Relaxed structures: amorphous SiO2/HfO2 with an oxide layer of 75% Ca and 25% Tm

Each slab has the added oxide between SiO2 below and HfO2 above. Learned potentials melted, quenched and relaxed it. DFT then relaxed only its middle, for up to 12 steps.

A slab (Ca6Hf24O105Si24Tm2), relaxed in r2SCAN:
161
Lattice="10.5 0 0 0 10.5 0 0 0 29" pbc="T T F"
O 0.076 7.246 5.253
O 2.615 6.814 5.429
O 3.907 4.44 5.833
O 7.717 6.801 5.782
O 5.443 2.107 5.92
O 1.752 9.341 5.895
O 6.523 4.466 5.971
Si 1.427 7.761 6.005
O 3.986 0.092 6.079
O 5.176 6.732 6.071
Si 9.23 7.217 6.182
Si 3.738 6.014 6.261
O 6.92 10.473 6.265
Si 5.208 3.607 6.396
O 9.103 8.836 6.368
Si 6.545 5.991 6.538
Si 5.449 0.635 6.599
Si 2.524 10.424 6.827
Si 8.323 10.082 7.036
O 1.488 1.186 7.052
O 9.348 0.839 7.238
O 9.539 5.99 7.226
O 10.342 3.313 7.267
O 1.266 7.563 7.621
Si 0.108 1.765 7.747
O 3.376 6.123 7.846
O 5.057 3.62 8.013
Si 10.142 4.735 8.047
O 5.37 0.556 8.218
O 6.45 5.825 8.189
O 2.964 9.984 8.345
O 7.96 9.428 8.462
Si 2.001 6.512 8.617
O 1.083 5.178 8.657
Si 5.653 4.68 9.076
Si 4.172 0.146 9.224
O 9.123 4.506 9.22
O 0.108 1.698 9.35
O 3.464 1.505 9.839
Si 7.765 8.645 9.838
O 6.786 3.928 10.048
O 6.366 7.793 10.007
O 2.226 7.147 10.055
O 4.563 5.191 10.163
O 9.06 7.737 10.168
O 4.606 9.712 10.436
Si 8.313 4.189 10.537
Si 10.247 1.778 10.925
O 7.225 9.713 11.036
O 9.069 2.895 11.209
Si 5.752 8.826 11.154
Si 2.906 1.987 11.26
O 9.844 0.423 11.637
O 1.273 2.116 11.555
O 8.42 5.459 11.55
Si 9.227 6.926 11.613
Si 1.893 7.023 11.646
O 3.419 3.42 11.712
Si 4.175 4.875 11.729
O 0.312 6.601 11.784
O 2.924 5.846 12.216
O 3.362 0.88 12.357
O 2.252 8.327 12.458
O 5.377 8.217 12.558
O 8.364 7.762 12.657
O 5.384 4.844 12.753
Tm 8.338 10.193 12.995
Ca 1.355 10.277 13.08
O 5.998 0.723 13.216
Ca 6.725 6.506 13.446
Si 4.463 0.812 13.619
O 10.097 9.241 13.741
Ca 6.832 2.894 14.047
Ca 1.719 3.226 13.963
O 4.183 2.331 14.237
Ca 3.683 7.981 14.205
O 10.419 4.275 14.286
O 8.435 1.327 14.357
O 3.842 10.206 14.607
O 1.252 1.208 15.012
O 7.599 5.035 15.032
Si 0.029 8.568 15.15
O 10.127 7.025 15.329
O 1.658 8.883 15.283
O 5.647 7.075 15.549
Hf 9.543 5.149 15.668
Si 4.085 2.854 15.806
O 2.873 3.952 15.871
Tm 9.682 1.291 16.044
O 5.551 3.534 15.97
O 9.669 9.509 16.151
Hf 2.377 0.063 16.374
Hf 6.107 5.42 16.52
O 3.681 1.624 16.72
O 9.448 3.413 16.813
Ca 6.204 9.047 16.993
O 3.928 9.635 17.445
O 0.777 0.514 17.644
O 8.257 0.463 17.657
O 4.347 5.39 17.712
O 0.777 5.559 17.733
O 7.713 5.572 17.721
Hf 2.387 4.468 17.883
O 7.946 8.211 17.979
O 0.909 8.355 18.001
Hf 9.645 9.272 18.227
Hf 8.727 3.873 18.633
O 1.893 2.849 18.746
O 7.087 2.858 18.868
O 5.553 7.942 18.981
Hf 0.986 6.967 19.353
Hf 4.13 9.539 19.383
Hf 7.728 1.121 19.46
Hf 0.891 1.362 19.494
O 9.628 2.412 19.545
Hf 4.422 6.387 19.51
Hf 7.84 6.836 19.458
O 2.951 7.878 19.625
O 9.657 7.793 19.744
O 2.563 5.36 19.775
O 6.023 0.004 19.851
O 9.322 5.325 19.893
O 9.607 10.485 19.924
O 2.523 0.122 19.957
O 6.188 5.542 19.998
O 0.826 1.331 21.611
O 4.317 1.33 21.61
O 7.823 1.326 21.608
O 0.83 6.578 21.591
O 4.313 6.578 21.593
O 7.823 6.572 21.589
O 0.825 4.048 21.803
O 4.325 4.049 21.803
O 7.824 4.044 21.794
O 0.828 9.302 21.793
O 4.323 9.303 21.793
O 7.825 9.299 21.787
Hf 2.574 5.166 22.082
Hf 6.075 5.16 22.077
Hf 9.575 5.159 22.077
Hf 2.575 10.422 22.091
Hf 6.075 10.416 22.086
Hf 9.576 10.416 22.086
Hf 0.825 2.579 23.198
Hf 4.324 2.579 23.197
Hf 7.825 2.577 23.194
Hf 0.827 7.826 23.178
Hf 4.323 7.827 23.179
Hf 7.825 7.824 23.173
O 6.073 6.532 23.544
O 9.576 6.529 23.545
O 2.574 1.283 23.573
O 6.075 1.281 23.563
O 9.574 1.279 23.566
O 2.575 3.728 23.616
O 6.078 3.725 23.616
O 9.571 3.724 23.615
O 2.573 6.533 23.557
O 2.575 8.976 23.61
O 6.077 8.972 23.605
O 9.573 8.969 23.603

A slab (Ca6Hf24O105Si24Tm2), relaxed in r2SCAN:
161
Lattice="10.5 0 0 0 10.5 0 0 0 29" pbc="T T F"
O 3.533 9.895 5.407
O 1.272 0.677 5.496
O 3.287 2.171 5.463
O 3.229 7.18 5.757
O 9.991 2.781 5.85
Si 2.821 0.724 6.01
O 2.45 4.68 5.974
O 9.232 0.253 6.199
O 5.011 3.895 6.151
Si 0.002 1.269 6.257
O 7.404 2.807 6.307
Si 3.462 3.5 6.37
Si 3.416 8.642 6.438
Si 2.376 6.126 6.668
Si 8.826 3.444 6.778
O 0.836 6.633 6.83
O 8.62 5.064 6.877
Si 6.089 3.212 7.154
O 1.993 8.897 7.234
O 7.237 9.408 7.325
O 4.726 8.61 7.371
Si 8.752 9.887 7.499
O 3.221 0.674 7.617
O 6.768 6.92 7.571
O 9.786 8.64 7.671
O 0.48 1.343 7.817
Si 0.744 7.982 7.76
O 5.498 1.942 7.977
O 3.233 3.182 7.969
Si 7.53 5.58 7.993
Si 6.188 8.374 7.989
O 6.457 4.384 8.206
O 3.021 6.167 8.183
O 9.069 2.975 8.32
Si 3.953 1.817 8.518
O 8.807 0.345 8.818
Si 9.789 1.639 8.877
O 1.087 7.605 9.319
O 8.402 5.782 9.366
Si 2.497 6.83 9.561
O 6.042 8.544 9.636
O 3.689 7.863 9.881
O 3.844 1.739 10.119
O 10.451 1.689 10.324
O 6.152 6.184 10.356
Si 5.155 7.434 10.5
Si 7.609 5.578 10.789
O 2.325 5.778 10.783
O 7.296 4.017 11.004
O 4.2 4.113 11.423
Si 4.248 2.482 11.533
O 8.374 1.819 11.898
O 5.763 2.069 11.909
Si 10.017 2.059 11.898
Si 3.55 5.526 11.88
O 4.493 6.866 11.927
Ca 1.19 9.647 11.907
O 8.426 6.206 12.025
Si 7.179 2.86 12.108
O 10.464 3.58 12.107
Tm 0.063 5.718 12.307
O 0.862 7.631 12.548
O 3.2 1.921 12.637
O 0.075 0.843 12.786
O 2.821 5.37 13.307
O 7.223 3.492 13.585
O 2.062 9.827 13.908
O 4.888 9.275 14.079
Si 3.163 2.161 14.277
O 10.399 5.795 14.415
O 4.152 3.41 14.523
Ca 8.234 6.643 14.54
Si 3.484 9.798 14.646
O 9.549 2.751 14.746
Si 3.76 4.971 14.681
O 5.046 5.859 14.704
Ca 1.57 7.345 14.696
O 1.734 2.423 14.944
Ca 0.244 0.722 15.044
O 3.86 0.885 15.03
Si 8.026 3.269 14.994
Ca 6.442 0.107 15.107
O 7.571 8.639 15.575
Tm 0.378 4.082 15.673
O 8.02 4.752 15.694
O 2.568 5.266 15.749
O 7.395 1.995 15.769
Ca 5.279 7.664 15.778
O 3.156 8.735 15.851
O 6.668 0.015 17.421
O 1.434 0.118 17.36
O 9.228 0.054 17.397
O 6.705 6.913 17.444
O 1.485 3.546 17.527
O 9.412 3.551 17.483
O 9.232 6.988 17.463
O 1.474 7.089 17.457
O 3.962 3.514 17.632
O 4.013 7.023 17.637
Hf 7.927 8.731 17.634
O 3.932 0.078 17.688
O 6.824 3.522 17.743
Hf 7.84 1.736 17.845
Hf 7.913 5.239 17.855
Hf 2.716 5.322 17.905
Hf 2.681 8.826 17.893
Hf 2.706 1.793 17.954
Hf 0.031 0.044 18.998
Hf 0.055 7.073 19.018
Hf 0.094 3.541 19.115
Hf 5.345 3.524 19.117
Hf 5.387 6.995 19.125
Hf 5.349 10.479 19.096
O 6.487 8.743 19.169
O 6.44 1.696 19.334
O 1.225 1.766 19.322
O 1.21 5.324 19.282
O 1.188 8.845 19.271
O 6.483 5.299 19.38
O 9.182 8.798 19.422
O 9.18 1.779 19.479
O 3.951 5.277 19.547
O 9.189 5.267 19.504
O 3.942 8.771 19.541
O 3.919 1.802 19.568
O 5.073 0.035 21.199
O 10.325 0.025 21.213
O 5.074 3.532 21.2
O 10.327 3.526 21.216
O 5.075 7.033 21.196
O 10.326 7.029 21.216
O 2.546 0.029 21.395
O 7.798 0.038 21.406
O 2.549 3.532 21.398
O 7.8 3.535 21.404
O 2.546 7.031 21.393
O 7.802 7.036 21.405
Hf 3.666 1.781 21.68
Hf 8.917 1.784 21.7
Hf 3.665 5.284 21.68
Hf 8.917 5.284 21.7
Hf 3.665 8.781 21.678
Hf 8.916 8.787 21.699
Hf 1.084 0.027 22.793
Hf 6.325 0.037 22.788
Hf 1.086 3.528 22.795
Hf 6.327 3.535 22.787
Hf 1.085 7.029 22.795
Hf 6.327 7.036 22.785
O 2.236 1.778 23.212
O 5.035 1.788 23.156
O 7.477 1.788 23.222
O 10.294 1.778 23.169
O 2.232 5.283 23.212
O 5.034 5.289 23.154
O 7.474 5.286 23.217
O 10.289 5.277 23.173
O 2.233 8.776 23.212
O 5.034 8.786 23.152
O 7.474 8.788 23.218
O 10.29 8.785 23.172

A slab (Ca6Hf24O105Si24Tm2), relaxed in r2SCAN:
161
Lattice="10.5 0 0 0 10.5 0 0 0 29" pbc="T T F"
O 6.418 1.572 5.472
O 6.151 4.342 5.498
O 4.098 6.416 5.473
O 1.29 6.825 5.518
O 8.534 3.008 5.645
O 9.166 7.465 5.618
O 7.341 9.453 5.779
O 0.769 2.7 6.044
Si 6.956 3.012 6.042
O 6.619 6.899 6.05
O 4.811 10.078 6.037
O 10.021 4.987 6.107
Si 5.498 5.743 6.106
Si 6.309 0.128 6.232
Si 10.364 6.546 6.248
Si 2.75 7.057 6.213
Si 7.791 7.989 6.332
O 2.774 8.665 6.443
O 2.642 0.963 6.502
Si 9.867 3.431 6.453
Si 3.431 10.082 6.866
Si 2.055 2.389 7
O 3.116 3.634 7.021
O 5.06 5.32 7.612
O 2.64 6.227 7.606
O 6.863 2.955 7.675
O 6.517 0.387 7.817
O 10.346 6.828 7.859
O 8.091 8.083 7.94
O 9.66 3.035 8.028
Si 3.524 4.917 7.965
O 3.594 10.123 8.473
O 1.585 2.335 8.559
Si 6.589 1.735 8.702
Si 9.029 7.041 8.779
O 8.13 5.674 8.953
Si 0.093 2.344 9.16
O 5.109 1.654 9.344
O 9.992 0.86 9.521
O 3.393 4.364 9.51
Si 3.976 0.554 9.832
O 7.612 1.803 9.92
O 9.67 7.724 10.083
Si 8.72 0.837 10.546
O 2.997 1.728 10.5
Si 7.618 5.768 10.546
O 0.125 3.101 10.583
O 6.088 5.32 10.728
Si 3.393 3.283 10.777
O 8.185 9.851 10.766
O 7.374 7.416 10.94
O 4.237 9.972 10.974
Si 8.688 8.386 11.197
Ca 5.132 7.94 11.294
O 4.829 3.304 11.556
O 8.675 5.234 11.568
O 9.134 1.441 11.998
O 2.446 3.901 11.985
Si 10.443 2.513 12.103
Si 5.447 4.686 12.11
O 1.613 6.425 12.1
O 4.216 5.799 12.413
O 9.536 8.325 12.55
O 0.984 1.373 12.628
Si 2.622 5.398 12.739
Tm 10.17 6.021 12.826
O 5.96 9.019 12.943
O 10.268 3.675 13.168
O 6.336 4.658 13.402
Ca 3.798 10.124 13.427
Hf 10.451 10.239 13.454
O 1.593 9.483 13.925
O 2.36 5.164 14.322
Si 6.799 9.109 14.299
O 8.223 9.915 14.287
Ca 1.994 2.713 14.362
O 3.982 1.594 14.516
Ca 8.191 3.917 14.515
O 9.578 5.75 14.784
O 7.369 1.856 14.96
O 7.141 7.665 14.959
O 4.238 7.763 15.14
O 10.405 0.687 15.156
Ca 5.338 5.889 15.162
O 5.651 9.925 15.331
Hf 5.49 1.746 15.783
Hf 8.562 0.614 16.061
O 0.232 7.49 16.097
O 1.154 3.587 16.16
O 5.651 3.644 16.222
Hf 1.138 5.672 16.199
Hf 8.695 7.085 16.176
O 7.431 5.332 16.273
Si 4.667 8.765 16.283
Ca 1.195 9.586 16.41
O 8.911 9.283 16.995
O 3.4 9.413 17.054
Si 6.453 4.546 17.349
O 7.001 1.008 17.359
O 9.391 1.866 17.449
O 2.511 6.071 17.505
O 5.731 8.574 17.499
O 4.552 1.459 17.599
O 10.225 5.091 17.62
O 5.255 5.508 17.804
Hf 0.566 2.989 17.958
O 1.684 1.336 18.147
O 8.254 7.019 18.127
Hf 5.672 10.371 18.412
O 7.384 3.908 18.516
O 0.848 8.871 18.518
Hf 9.477 8.752 18.948
O 2.15 3.74 18.987
Hf 3.636 5.275 19.033
Hf 8.951 5.359 19.137
Hf 8.26 1.681 19.214
Hf 3.285 1.969 19.16
Tm 2.841 8.704 19.177
O 9.562 0.183 19.638
O 9.697 3.399 19.634
O 4.077 0.012 19.669
O 4.557 3.518 19.673
O 4.081 7.085 19.71
O 6.93 0.255 19.776
O 9.986 6.951 19.804
O 3.198 1.81 21.328
O 8.448 1.81 21.331
O 3.198 5.312 21.328
O 8.448 5.311 21.33
O 3.199 8.81 21.327
O 8.448 8.808 21.329
O 0.475 1.807 21.53
O 5.727 1.809 21.526
O 0.476 5.307 21.528
O 5.727 5.308 21.525
O 0.476 8.807 21.527
O 5.726 8.809 21.524
Hf 4.615 0.06 21.812
Hf 9.865 0.055 21.815
Hf 4.615 3.56 21.811
Hf 9.864 3.556 21.816
Hf 4.614 7.059 21.81
Hf 9.864 7.056 21.815
Hf 1.951 1.806 22.915
Hf 7.2 1.808 22.915
Hf 1.951 5.306 22.915
Hf 7.201 5.308 22.915
Hf 1.952 8.805 22.914
Hf 7.199 8.808 22.914
O 0.806 0.055 23.34
O 3.248 0.058 23.284
O 6.055 0.059 23.337
O 8.497 0.057 23.288
O 0.806 3.557 23.343
O 3.246 3.559 23.283
O 6.055 3.56 23.338
O 8.496 3.56 23.289
O 0.807 7.056 23.34
O 3.248 7.059 23.286
O 6.056 7.059 23.337
O 8.497 7.059 23.29

A slab (Ca6Hf24O105Si24Tm2), relaxed in r2SCAN:
161
Lattice="10.5 0 0 0 10.5 0 0 0 29" pbc="T T F"
O 2.559 4.74 5.384
O 4.433 6.752 5.398
O 5.259 4.156 5.454
O 10.474 4.151 5.721
Si 4.066 5.213 5.832
O 2.59 8.597 5.831
O 5.955 1.586 5.939
O 5.133 9.379 5.894
O 7.864 3.404 6.132
O 10.284 9.016 6.109
Si 4.122 8.143 6.237
Si 6.244 3.152 6.318
Si 1.242 4.993 6.336
O 0.971 6.608 6.367
O 7.634 10.082 6.395
Si 1.165 8.214 6.538
Si 6.064 0.06 6.552
Si 9.262 3.897 6.796
Si 8.955 9.348 7.034
O 3.843 5.244 7.431
O 9.126 5.378 7.438
O 8.441 7.936 7.608
O 4.256 7.725 7.835
O 5.896 3.523 7.864
O 1.379 4.453 7.887
O 9.848 2.943 8.01
O 5.434 0.229 8.052
O 1.408 8.662 8.071
O 6.817 6.023 8.212
O 9.446 10.3 8.248
Si 8.358 6.497 8.288
Si 3.867 6.323 8.625
Si 6.134 4.733 8.925
Si 0.545 3.571 8.985
O 1.534 2.428 9.526
Si 2.139 8.433 9.495
O 3.316 9.553 9.503
Si 4.87 10.108 9.495
O 4.834 5.468 9.627
O 2.661 6.848 9.559
Si 9.262 0.482 9.742
O 8.906 6.491 9.819
O 8.704 2.027 10.074
O 6.944 4.015 10.089
O 0.321 4.688 10.109
O 5.767 8.841 10.054
O 0.24 0.389 10.364
O 5.003 0.815 10.56
O 8.256 10.11 10.649
O 1.079 8.418 10.721
Si 1.295 1.508 10.864
Si 9.689 5.532 10.858
Si 7.939 3.139 10.992
O 2.594 0.749 11.457
O 8.832 4.392 11.613
Si 5.717 8.329 11.607
O 6.319 6.764 11.726
Si 4.112 1.425 11.816
O 3.964 2.991 11.777
O 0.622 2.478 11.921
O 10.389 6.404 12.03
Si 0.394 8.008 12.15
Ca 2.896 4.774 12.154
O 4.268 8.342 12.223
Si 8.26 9.767 12.239
O 7.196 2.522 12.27
O 9.493 8.755 12.453
O 6.818 9.108 12.536
Si 6.105 5.909 13.05
O 4.471 0.713 13.226
O 8.442 0.493 13.283
O 1.406 8.118 13.34
Tm 2.983 9.576 13.442
O 4.701 5.369 13.472
Si 7.862 1.984 13.686
Hf 0.665 2.369 13.936
O 1.556 4.181 13.872
O 9.173 2.885 14.019
O 7.281 5.574 14.023
O 1.466 0.603 14.089
Ca 9.586 5.282 14.173
O 6.78 2.053 14.856
Ca 5.628 4.034 15.307
Ca 5.141 0.563 15.513
O 3.489 9.199 15.48
O 0.362 6.031 15.784
O 0.636 2.757 15.938
Tm 1.945 4.571 15.979
Ca 1.072 10.038 15.991
O 3.712 3.175 16.127
O 9.8 8.806 16.61
O 5.553 9.517 17.169
O 6.349 4.241 17.345
Hf 0.267 7.29 17.337
Ca 7.366 8.01 17.337
Hf 3.899 8.213 17.298
O 2.513 6.27 17.351
O 5.363 6.784 17.431
O 2.01 1.028 17.648
O 9.022 1.197 17.635
O 8.935 6.481 17.631
O 5.537 1.617 17.722
O 1.895 8.731 17.65
Hf 0.229 2.342 17.856
Hf 3.618 2.505 18.033
O 9.313 3.728 18.146
Hf 7.419 2.739 18.176
O 1.748 3.727 18.166
Hf 5.67 5.459 19.003
O 4.062 4.117 19.1
O 3.897 9.297 19.076
O 7.393 9.394 19.078
Hf 5.624 10.478 19.053
Hf 2.38 5.425 19.188
Hf 8.886 5.389 19.24
Hf 2.003 10.178 19.224
Hf 9.078 10.401 19.251
O 0.413 6.222 19.399
O 0.178 9.264 19.378
O 7.263 4.076 19.621
O 7.274 6.622 19.642
O 3.783 1.256 19.657
O 0.339 1.359 19.662
O 7.309 1.356 19.676
O 3.915 6.601 19.684
O 2.09 0.163 21.307
O 5.589 0.163 21.307
O 9.092 0.163 21.307
O 2.089 5.414 21.305
O 5.59 5.414 21.306
O 9.091 5.414 21.304
O 2.09 2.688 21.499
O 5.59 2.689 21.501
O 9.088 2.689 21.499
O 2.089 7.94 21.497
O 5.59 7.94 21.5
O 9.089 7.94 21.499
Hf 0.338 1.574 21.789
Hf 3.839 1.574 21.79
Hf 7.339 1.575 21.79
Hf 0.339 6.824 21.787
Hf 3.839 6.825 21.788
Hf 7.339 6.825 21.788
Hf 2.09 4.16 22.888
Hf 5.59 4.161 22.889
Hf 9.089 4.161 22.888
Hf 2.09 9.41 22.889
Hf 5.59 9.411 22.89
Hf 9.091 9.41 22.89
O 0.34 0.205 23.264
O 3.839 0.204 23.265
O 7.339 0.203 23.264
O 0.339 3.013 23.311
O 3.84 3.013 23.314
O 7.339 3.012 23.317
O 0.338 5.455 23.262
O 3.838 5.454 23.262
O 7.341 5.454 23.262
O 0.34 8.262 23.313
O 3.839 8.262 23.314
O 7.34 8.262 23.316

A slab (Ca6Hf24O105Si24Tm2), relaxed in r2SCAN:
161
Lattice="10.5 0 0 0 10.5 0 0 0 29" pbc="T T F"
O 8.712 0.802 5.39
O 0.924 1.578 5.505
O 3.072 6.178 5.546
O 3.571 0.845 5.557
O 9.361 3.34 5.632
O 2.744 3.464 5.646
O 8.337 8.736 5.832
O 6.132 10.405 5.788
Si 9.87 1.815 5.97
O 0.664 5.128 5.953
O 8.807 6.131 6.042
O 4.128 8.732 6.016
Si 2.43 1.911 6.074
Si 7.721 10.218 6.134
Si 2.249 4.91 6.194
Si 4.583 10.281 6.315
Si 9.651 4.77 6.376
Si 3.612 7.319 6.602
Si 8.448 7.494 6.872
O 4.711 6.505 7.48
O 9.931 1.533 7.573
O 7.008 7.413 7.566
O 2.352 7.602 7.612
O 2.51 1.845 7.701
O 7.852 10.403 7.746
O 2.392 4.998 7.819
O 4.439 0.126 7.918
O 9.295 4.494 7.948
O 9.434 7.773 8.15
O 7.606 2.42 8.242
O 6.715 4.896 8.33
Si 6.062 6.389 8.341
Si 8.604 1.15 8.427
Si 3.667 1.329 8.72
Si 7.96 3.932 8.701
Si 2.115 6.365 8.651
O 4.771 2.489 9.096
O 0.634 6.322 9.292
Si 9.94 7.335 9.601
O 9.208 0.632 9.835
O 5.815 7.008 9.831
O 3.052 6.493 9.939
Ca 6.489 9.568 9.87
O 2.913 0.898 10.067
O 8.515 3.778 10.169
O 10.416 8.744 10.19
O 8.762 6.681 10.508
Si 5.333 2.372 10.689
O 6.072 0.981 10.838
Si 9.618 9.943 10.932
O 6.282 3.57 11.345
Si 2.629 1.669 11.522
Si 2.681 6.857 11.497
Si 5.492 7.271 11.475
O 2.368 8.476 11.509
O 8.199 9.503 11.485
Si 7.935 3.456 11.642
O 1.313 2.485 11.726
O 4.037 2.552 11.698
O 5.505 8.832 11.664
Si 8.275 6.406 12.058
O 4.184 6.516 12.12
O 0.26 10.23 12.123
O 1.549 6.021 12.203
O 6.678 6.468 12.237
O 8.388 2.102 12.28
O 8.591 4.792 12.398
Si 1.781 9.588 12.521
O 2.713 0.41 12.58
Ca 6.994 0.186 12.916
O 9.112 7.201 13.151
Ca 10.463 1.837 13.376
Ca 4.725 4.148 13.511
Tm 0.044 5.543 13.576
O 1.785 8.932 13.987
O 2.975 3.607 14.574
O 6.469 3.594 14.692
O 0.304 3.769 14.697
O 8.662 1.747 14.818
O 7.468 9.352 14.962
O 8.775 5.417 15.146
O 0.495 6.849 15.121
Si 1.056 8.354 15.303
Si 1.696 3.193 15.428
Tm 8.617 7.459 15.479
O 10.204 9.287 15.538
Hf 8.167 3.638 15.627
O 1.118 1.693 15.692
Hf 8.599 0.157 15.898
O 1.882 8.299 16.675
O 1.776 3.719 17.055
O 7.172 7.046 17.13
O 7.172 0.753 17.189
O 9.551 3.488 17.322
Ca 0.378 5.593 17.306
O 7.096 3.903 17.396
Ca 5.708 9.11 17.362
O 4.509 0.613 17.5
O 4.516 7.15 17.479
O 9.7 7.588 17.484
O 9.69 0.346 17.63
O 4.557 3.903 17.574
O 1.688 0.337 17.803
Hf 0.606 2.054 17.813
Hf 5.698 2.181 17.914
Hf 5.798 5.624 17.875
Hf 0.533 9.195 17.997
O 2.076 5.756 18.782
O 7.312 9.139 18.941
Hf 8.432 3.881 19.033
Hf 3.08 4.012 18.978
Hf 8.358 7.358 18.997
Hf 3.244 0.348 19.062
Hf 8.268 0.392 19.14
Hf 3.282 7.378 19.055
O 2.004 2.316 19.237
O 7.167 2.14 19.336
O 7.176 5.636 19.317
O 1.974 8.895 19.308
O 9.685 5.548 19.382
O 4.504 2.131 19.538
O 9.758 2.144 19.506
O 4.529 5.61 19.546
O 4.481 9.16 19.468
O 9.736 9.149 19.584
O 3.344 0.383 21.173
O 8.597 0.378 21.171
O 3.345 3.871 21.164
O 8.599 3.889 21.163
O 3.35 7.36 21.17
O 8.602 7.388 21.162
O 0.623 0.379 21.378
O 5.869 0.381 21.367
O 0.622 3.882 21.365
O 5.874 3.88 21.351
O 0.629 7.383 21.362
O 5.875 7.376 21.353
Hf 4.754 5.626 21.648
Hf 10.009 5.634 21.649
Hf 4.753 2.131 21.654
Hf 10.01 2.132 21.656
Hf 4.761 9.126 21.651
Hf 10.009 9.129 21.661
Hf 7.338 3.884 22.744
Hf 7.343 7.379 22.744
Hf 2.094 0.378 22.761
Hf 7.341 0.381 22.752
Hf 2.093 3.878 22.752
Hf 2.093 7.374 22.755
O 3.384 2.131 23.13
O 8.629 2.138 23.118
O 3.383 5.617 23.124
O 8.63 5.638 23.114
O 3.385 9.121 23.118
O 8.633 9.13 23.127
O 0.943 2.132 23.186
O 6.191 2.137 23.177
O 0.94 5.632 23.182
O 6.188 5.631 23.173
O 0.945 9.124 23.191
O 6.194 9.127 23.175

A slab (Ca6Hf24O105Si24Tm2), relaxed in r2SCAN:
161
Lattice="10.5 0 0 0 10.5 0 0 0 29" pbc="T T F"
O 4.519 5.859 5.295
O 6.736 7.377 5.434
O 4.384 8.617 5.397
O 4.951 3.143 5.63
O 5.227 0.574 5.832
O 8.844 5.83 5.772
Si 5.155 7.275 5.818
O 8.979 3.137 5.971
O 2.621 10.382 6.084
O 0.638 4.596 6.229
Si 4.517 4.554 6.286
Si 4.161 9.939 6.303
Si 8.043 7.101 6.369
O 9.036 8.365 6.431
O 8.569 0.456 6.478
O 1.422 2.11 6.539
Si 9.541 4.578 6.488
Si 5.426 1.963 6.647
Si 8.461 1.982 6.993
O 3.075 4.313 6.98
Si 1.598 0.597 7.12
Si 1.624 3.633 7.093
O 6.899 2.22 7.212
Si 9.264 9.726 7.268
O 0.322 10.137 7.312
O 5.689 4.797 7.393
O 5.017 7.252 7.445
O 7.51 6.721 7.867
O 4.37 9.854 7.943
O 4.508 1.939 8.001
O 9.303 4.631 8.122
Si 6.006 6.187 8.165
O 9.339 2.092 8.374
O 2.257 0.732 8.598
O 1.1 3.578 8.646
O 8.564 9.489 8.735
Si 3.866 0.668 8.784
Si 10.008 3.449 9.007
O 5.526 6.137 9.697
O 6.505 8.451 10.236
Si 8.018 9.053 10.211
O 4.202 0.68 10.337
O 10.261 3.636 10.611
Si 5.507 7.295 10.853
O 9.108 8.052 10.95
O 7.961 10.364 11.15
O 2.118 2.017 11.337
O 3.979 7.789 11.26
O 10.096 1.318 11.394
Si 3.24 0.849 11.632
Si 0.594 2.544 11.599
O 1.147 7.771 11.644
O 2.491 9.936 11.918
O 6.223 6.622 12.104
Si 8.993 0.485 12.227
Si 2.682 8.32 12.161
Si 10.136 8.252 12.208
Ca 0.205 5.496 12.543
O 8.485 5.061 12.609
O 4.251 1.172 12.837
O 10.016 9.775 12.754
O 0.581 3.31 13.01
Si 7.092 5.688 13.094
O 8.276 1.233 13.407
O 6.157 4.346 13.472
O 9.865 7.377 13.52
O 2.687 8.033 13.723
Ca 8.775 3.375 14.111
O 3.549 4.993 14.072
O 7.282 6.565 14.419
Si 4.02 1.168 14.472
Si 4.91 4.252 14.511
Ca 1.085 9.877 14.59
O 2.416 1.21 14.683
O 0.762 5.477 14.85
O 4.428 2.727 14.887
Tm 1.956 3.492 14.879
O 4.916 0.133 15.272
Ca 7.258 0.128 15.328
Tm 2.773 6.622 15.523
Hf 9.752 6.699 15.633
O 9.774 0.13 15.722
O 0.224 2.713 15.815
O 4.806 7.365 15.851
O 0.923 8.079 15.939
O 8.157 2.234 15.952
O 5.491 4.678 15.979
O 8.619 4.997 16.084
Si 9.656 1.597 16.285
Hf 6.52 6.576 16.292
O 8.167 7.986 16.349
O 2.792 4.497 16.665
Ca 4.543 9.238 17.305
Hf 7.989 3.66 17.555
O 6.885 10.353 17.576
Hf 4.447 3.662 17.668
O 10.117 6.857 17.73
O 2.73 7.264 17.74
O 9.611 1.871 17.892
O 3.079 2.253 17.941
O 6.215 2.601 17.925
Hf 1.071 8.511 17.944
O 6.825 5.262 18.022
Ca 1.01 3.326 18.122
O 6.221 7.752 18.087
O 2.287 10.047 18.149
Hf 7.998 8.849 18.298
O 9.94 9.617 18.522
O 9.348 4.346 18.811
O 4.434 5.055 19.096
O 4.698 10.331 19.273
Hf 6.308 1.028 19.394
Hf 3.031 0.963 19.472
O 1.311 5.018 19.524
Hf 10.03 6.006 19.53
Hf 2.847 6.296 19.491
Hf 6.139 6.379 19.538
Hf 9.589 0.834 19.639
O 1.023 1.757 19.925
O 8.111 7.228 19.865
O 1.101 7.588 19.904
O 7.873 10.145 19.887
O 8.063 2.189 19.994
O 4.62 2.247 20.05
O 4.505 7.439 20.059
O 2.823 6.265 21.633
O 6.317 6.26 21.637
O 9.815 6.261 21.634
O 2.827 1.008 21.657
O 6.319 1.006 21.659
O 9.814 1.006 21.659
O 2.823 3.535 21.843
O 9.819 3.532 21.848
O 2.826 8.792 21.831
O 6.328 8.79 21.834
O 9.823 8.79 21.832
O 6.319 3.533 21.853
Hf 1.072 2.42 22.14
Hf 4.571 2.417 22.145
Hf 8.068 2.419 22.146
Hf 1.074 7.675 22.111
Hf 4.575 7.672 22.113
Hf 8.074 7.671 22.115
Hf 2.823 5.013 23.221
Hf 6.319 5.013 23.229
Hf 9.821 5.013 23.224
Hf 2.826 10.251 23.235
Hf 6.326 10.251 23.238
Hf 9.824 10.25 23.237
O 1.073 1.046 23.61
O 4.573 1.045 23.619
O 8.068 1.047 23.62
O 1.07 6.305 23.583
O 4.569 6.305 23.59
O 8.068 6.305 23.591
O 1.075 9.102 23.649
O 4.577 9.101 23.649
O 1.073 3.865 23.658
O 4.568 3.863 23.665
O 8.071 3.865 23.663
O 8.078 9.102 23.654
